Relaxed structures from a DFT study of an N vacancy near the interface of Al2O3 on GaN(0001)

They can include metastable forms and reference structures, such as a clean host or a free molecule. Learned potentials proposed many of the starting structures, and made any amorphous part.

A reaction's end (Al52Ga75H5N74O79, charge +2), relaxed in HSE06:
285
Lattice="11.4785 0 0 -0.4415 11.47 0 -0.3313 -0.3754 23.6772" pbc="T T T"
N 7.85 5.502 0.045
N 0.789 10.09 0.042
N 8.731 2.46 0.119
N 2.519 4.007 0.077
N 10.945 4.789 0.129
N 6.529 0.173 0.234
N 0.329 1.69 0.198
N 4.74 6.269 0.172
N 6.955 8.558 0.156
N 3.897 9.367 0.186
N 1.676 7.066 0.261
N 10.036 7.837 0.294
N 9.15 10.892 0.281
Ga 5.152 1.486 0.663
Ga 2.154 2.195 0.682
Ga 7.341 3.743 0.656
Ga 4.305 4.472 0.736
Ga 2.539 10.628 0.733
Ga 8.29 0.728 0.834
Ga 10.466 3.01 0.754
Ga 1.22 5.245 0.781
Ga 9.563 6.011 0.783
Ga 6.547 6.755 0.762
Ga 3.477 7.579 0.806
Ga 0.332 8.362 0.823
Ga 5.659 9.829 0.817
Ga 10.959 11.336 0.785
Ga 8.675 9.089 0.874
N 5.177 1.445 2.667
N 2.106 2.201 2.671
N 10.491 2.973 2.729
N 7.381 3.738 2.671
N 4.299 4.495 2.714
N 1.223 5.268 2.749
N 9.599 6.026 2.746
N 6.521 6.792 2.732
N 2.534 10.624 2.711
N 10.947 11.375 2.738
N 8.277 0.687 2.771
N 3.433 7.568 2.755
N 0.345 8.337 2.769
N 8.716 9.096 2.805
N 5.639 9.856 2.762
Ga 3.428 0.934 3.329
Ga 0.351 1.691 3.328
Ga 8.696 2.482 3.321
Ga 5.629 3.218 3.316
Ga 2.549 3.97 3.32
Ga 10.924 4.764 3.325
Ga 7.829 5.506 3.342
Ga 4.758 6.278 3.344
Ga 6.497 0.184 3.352
Ga 1.671 7.062 3.356
Ga 10.049 7.812 3.374
Ga 6.949 8.573 3.392
Ga 3.864 9.362 3.361
Ga 0.791 10.117 3.393
Ga 9.173 10.885 3.381
N 6.507 0.179 5.312
N 3.414 0.936 5.305
N 0.333 1.697 5.315
N 8.695 2.463 5.301
N 5.628 3.228 5.293
N 2.534 3.974 5.324
N 10.927 4.757 5.328
N 7.848 5.521 5.308
N 4.753 6.29 5.31
N 1.66 7.049 5.341
N 10.059 7.811 5.336
N 6.962 8.589 5.343
N 3.858 9.353 5.324
N 0.778 10.107 5.349
N 9.184 10.883 5.342
Ga 10.447 2.958 5.798
Ga 1.223 5.265 5.804
Ga 8.276 0.664 5.935
Ga 5.182 1.447 5.935
Ga 7.386 3.751 5.925
Ga 4.315 4.507 5.914
Ga 6.527 6.8 5.938
Ga 3.438 7.568 5.945
Ga 5.628 9.865 5.946
Ga 11.384 -0.089 5.987
Ga 2.099 2.185 5.958
Ga 9.596 6.043 5.955
Ga 0.332 8.328 5.979
Ga 8.738 9.094 5.961
Ga 2.541 10.625 5.969
H 0.142 3.099 7.497
N 8.317 0.674 7.895
N 5.182 1.456 7.887
N 2.067 2.216 7.945
N 10.683 3.029 7.915
N 7.441 3.747 7.882
N 4.299 4.516 7.866
N 9.623 6.039 7.912
N 6.546 6.809 7.888
N 3.414 7.555 7.899
N 0.353 8.286 7.938
N 8.765 9.093 7.916
N 5.633 9.878 7.897
N 2.532 10.632 7.923
N -0.067 -0.118 7.957
Ga 6.514 0.193 8.546
Ga 8.679 2.43 8.535
Ga 5.643 3.234 8.498
Ga 4.778 6.304 8.496
Ga 6.978 8.616 8.515
Ga 3.867 9.366 8.542
Ga 3.444 0.925 8.588
Ga 2.609 3.957 8.588
Ga 7.848 5.539 8.566
Ga 1.682 7.061 8.602
Ga 10.06 7.812 8.598
Ga 0.809 10.056 8.629
Ga 9.196 10.864 8.587
Ga 10.919 4.866 8.66
Ga 0.418 1.535 8.765
N 8.787 2.476 10.431
N 5.654 3.263 10.412
N 4.798 6.322 10.41
N 6.999 8.673 10.442
N 6.514 0.254 10.487
N 3.412 0.93 10.534
N 2.614 3.979 10.517
N 7.834 5.542 10.517
N 10.08 7.759 10.542
N 3.864 9.38 10.474
N 9.233 10.886 10.528
N 10.899 4.761 10.58
N 1.712 7.026 10.559
N 0.814 10.012 10.585
N 0.367 1.622 10.686
Ga 7.413 3.73 11.049
Ga 1.251 5.225 11.048
Ga 4.412 4.564 11.087
Ga 6.527 6.881 11.081
Ga 3.516 7.594 11.093
Ga 8.775 9.111 11.109
Ga 5.644 9.928 11.067
Ga 8.304 0.681 11.159
Ga 5.176 1.523 11.157
Ga 10.497 2.934 11.175
Ga 2.552 10.612 11.223
Ga 2.161 2.208 11.259
Ga 9.535 6.046 11.312
Ga 0.344 8.236 11.281
Ga -0.505 11.241 11.344
H 8.364 0.705 12.694
O 6.608 7.405 12.833
O 4.822 1.937 12.91
O 7.332 3.364 12.851
O 4.782 4.777 12.922
O 1.109 5.041 12.857
O 3.905 7.512 12.882
O 9.094 8.964 12.926
O 5.337 10.009 12.873
O 1.849 2.479 13.066
O 10.396 3.021 13.08
O 9.044 6.14 13.144
O -0.232 10.7 13.115
O 2.562 10.84 13.093
O 0.241 7.844 13.165
Al 5.606 3.293 13.749
Al 8.158 7.684 13.688
Al 0.504 3.613 13.823
Al 5.316 8.398 13.818
Al 8.712 2.906 13.905
Al 4.054 6.081 13.92
Al 4.169 10.904 13.948
Al 0.854 6.386 13.975
Al 10.579 9.2 14.104
Al 1.142 11.13 14.342
Al 2.825 2.399 14.57
O 8.665 1.324 14.744
O -0.276 5.223 14.834
O 2.459 6.198 14.758
Al 9.347 5.743 14.937
O 6.98 8.635 14.854
O 5.537 0.489 15.005
O 4.133 3.569 15
O 4.269 9.432 14.975
O 5.106 6.877 15.053
O 9.651 7.633 15.104
O 3.05 0.732 15.216
O 0.429 0.778 15.203
O 6.685 2.979 15.201
O 8.98 4.029 15.185
O 0.708 9.604 15.24
O 9.45 10.254 15.226
Al 10.154 0.51 15.388
O 1.353 3.145 15.375
Al 7.034 1.171 15.59
O 7.539 5.955 15.662
Al 7.971 9.65 15.95
Al 6.514 7.334 16.134
Al 7.464 4.231 16.289
Al 4.512 0.844 16.504
Al 2.447 6.505 16.506
Al -0.138 5.094 16.646
O 7.259 11.103 16.557
Al 0.622 1.991 16.663
Al 4.34 3.955 16.733
Al 4.084 9.17 16.667
O 10.325 1.485 16.838
O 0.752 6.56 16.83
O 2.611 8.223 16.845
Al 0.972 9.05 16.895
O 9.745 5.832 16.958
Al 9.613 7.613 17.042
O 7.969 8.281 17.084
O 6.156 1.45 17.196
O 3.807 2.361 17.281
O 5.918 4.518 17.36
O 3.218 5.207 17.412
O 5.333 8.059 17.354
O 10.757 8.904 17.445
O 0.029 3.591 17.523
O 3.986 10.762 17.465
O 8.504 3.835 17.773
Al 9.536 2.464 18.04
Al 7.139 0.37 18.077
O 1.51 1.411 18.143
O 1.542 9.843 18.472
Al 9.057 5.363 18.707
O 8.488 1.184 18.76
Al 3.274 2.316 18.966
O 9.687 7.208 19.002
Al 5.066 7.685 19.069
Al 10.276 9.329 19.12
Al 1.532 -0.027 19.208
Al 5.881 4.64 19.19
O 5.905 10.8 19.254
O -0.634 11.039 19.31
Al 0.304 3.476 19.393
O 2.131 3.681 19.379
Al 2.921 5.325 19.38
O 4.64 6.016 19.416
O 1.655 6.645 19.443
O 3.739 8.817 19.435
O 8.684 10.127 19.383
Al 4.09 10.655 19.366
O 10.549 2.211 19.501
O 10.695 4.962 19.471
O 3.387 0.6 19.606
Al 9.857 0.513 19.689
O 4.795 3.278 19.666
O 7.523 5.204 19.708
Al 1.933 8.448 19.654
Al -0.211 6.672 19.828
O 6.487 8.106 19.948
Al 7.108 9.695 19.875
O 0.099 8.506 20.088
O 1.576 -0.287 21.14
O 0.524 3.623 21.322
O 3.035 5.148 21.307
O 3.972 10.624 21.33
O 9.315 0.639 21.421
O 6.721 2.099 21.357
Al 5.226 2.947 21.54
O 5.793 4.774 21.539
O 2.028 8.644 21.474
O 3.401 2.286 21.557
O 8.95 3.862 21.594
Al 7.589 5.132 21.641
O 10.774 6.324 21.569
O 7.234 9.761 21.646
Al 3.159 0.456 21.667
O 8.01 6.921 21.733
Al 2.23 3.646 21.848
O 4.823 7.644 21.752
O 10.024 9.266 21.755
Al 0.47 9.591 21.763
Al 8.335 2.139 21.901
Al 10.596 4.524 21.908
Al 6.623 8.072 21.887
Al 4.471 5.899 21.982
Al 3.654 9.004 22
Al 9.616 7.532 22.141
Al 8.759 10.48 22.134
H 6.229 -0.235 22.892
H -0.028 1.295 22.856
H 1.341 6.721 22.919
N 3.085 0.513 23.654
N 5.25 2.867 23.66
